Relaxed crystal structures

NiP (Pbca), relaxed in PBE:
{"group": "Pbca", "cell": {"a": 4.885, "b": 6.932, "c": 6.036}, "sites": [["Ni", "8c", 0.0158, 0.1001, 0.1928], ["P", "8c", 0.1736, 0.1145, 0.5565]]}

Ni2P (P-62m), relaxed in PBE:
{"group": "P-62m", "cell": {"a": 5.874, "c": 3.374}, "sites": [["Ni", "3f", 0.2598, 0, 0], ["Ni", "3g", 0.6009, 0, 0.5], ["P", "2c", "1/3", "2/3", 0], ["P", "1b", 0, 0, 0.5]]}

Ni12P5 (I4/m), relaxed in PBE:
{"group": "I4/m", "cell": {"a": 8.629, "c": 5.078}, "sites": [["Ni", "16i", 0.1171, 0.1808, 0.2487], ["Ni", "8h", 0.3658, 0.0604, 0], ["P", "8h", 0.1947, 0.4132, 0], ["P", "2a", 0, 0, 0]]}

Ni3P4 (C2/m), relaxed in PBE:
{"group": "I2/m", "cell": {"a": 5.695, "b": 3.419, "c": 9.418, "beta": 94.42}, "sites": [["Ni", "2a", 0, 0, 0], ["Ni", "4i", 0.9665, 0, 0.2727], ["P", "4i", 0.3469, 0, 0.3577], ["P", "4i", 0.3595, 0, 0.9059]]}

Ni3P4 (P21/c), relaxed in PBE:
{"group": "P2_1/c", "cell": {"a": 6.142, "b": 5.918, "c": 5.342, "beta": 95.74}, "sites": [["Ni", "4e", 0.079, 0.1957, -0.0133], ["Ni", "2d", 0.5, 0.5, 0], ["P", "4e", 0.1322, 0.5452, 0.8403], ["P", "4e", 0.4206, 0.1273, 0.8735]]}

NiP (P63/mmc), relaxed in PBE:
{"group": "P6_3/mmc", "cell": {"a": 3.444, "c": 4.902}, "sites": [["Ni", "2a", 0, 0, 0], ["P", "2c", "1/3", "2/3", 0.25]]}

NiP2 (C2/c), relaxed in PBE:
{"group": "I2/a", "cell": {"a": 5.628, "b": 5.61, "c": 6.164, "beta": 113.2}, "sites": [["Ni", "4d", 0.25, 0.25, 0.25], ["P", "8f", 0.1373, 0.6148, 0.3043]]}

NiP (P21/c), relaxed in PBE:
{"group": "P2_1/c", "cell": {"a": 3.88, "b": 5.84, "c": 5.011, "beta": 110.9}, "sites": [["Ni", "4e", 0.1632, 0.1989, 0.0645], ["P", "4e", 0.2443, 0.554, 0.2488]]}

NiP (Cmc21), relaxed in PBE:
{"group": "Cmc2_1", "cell": {"a": 10.171, "b": 5.929, "c": 4.985}, "sites": [["Ni", "4a", 0, 0.9451, 0.02], ["Ni", "8b", 0.3548, 0.0579, 0.9895], ["P", "4a", 0, 0.3102, 0.1764], ["P", "8b", 0.3389, 0.3129, 0.3269]]}

Ni9P8 (Fm-3m), relaxed in PBE:
{"group": "Fm-3m", "cell": {"a": 9.909}, "sites": [["Ni", "4b", 0.5, 0.5, 0.5], ["Ni", "32f", 0.1248, 0.1248, 0.1248], ["P", "8c", 0.25, 0.25, 0.25], ["P", "24e", 0.2652, 0, 0]]}

NiP (Fm-3m), relaxed in PBE:
{"group": "Fm-3m", "cell": {"a": 10.144}, "sites": [["Ni", "32f", 0.1256, 0.1256, 0.1256], ["P", "8c", 0.25, 0.25, 0.25], ["P", "24e", 0.2533, 0, 0]]}

Ni3P (I-4), relaxed in PBE:
{"group": "I-4", "cell": {"a": 8.957, "c": 4.382}, "sites": [["Ni", "8g", 0.0771, 0.1122, 0.242], ["Ni", "8g", 0.3655, 0.0326, 0.9759], ["Ni", "8g", 0.168, 0.2206, 0.7538], ["P", "8g", 0.2854, 0.0485, 0.4804]]}
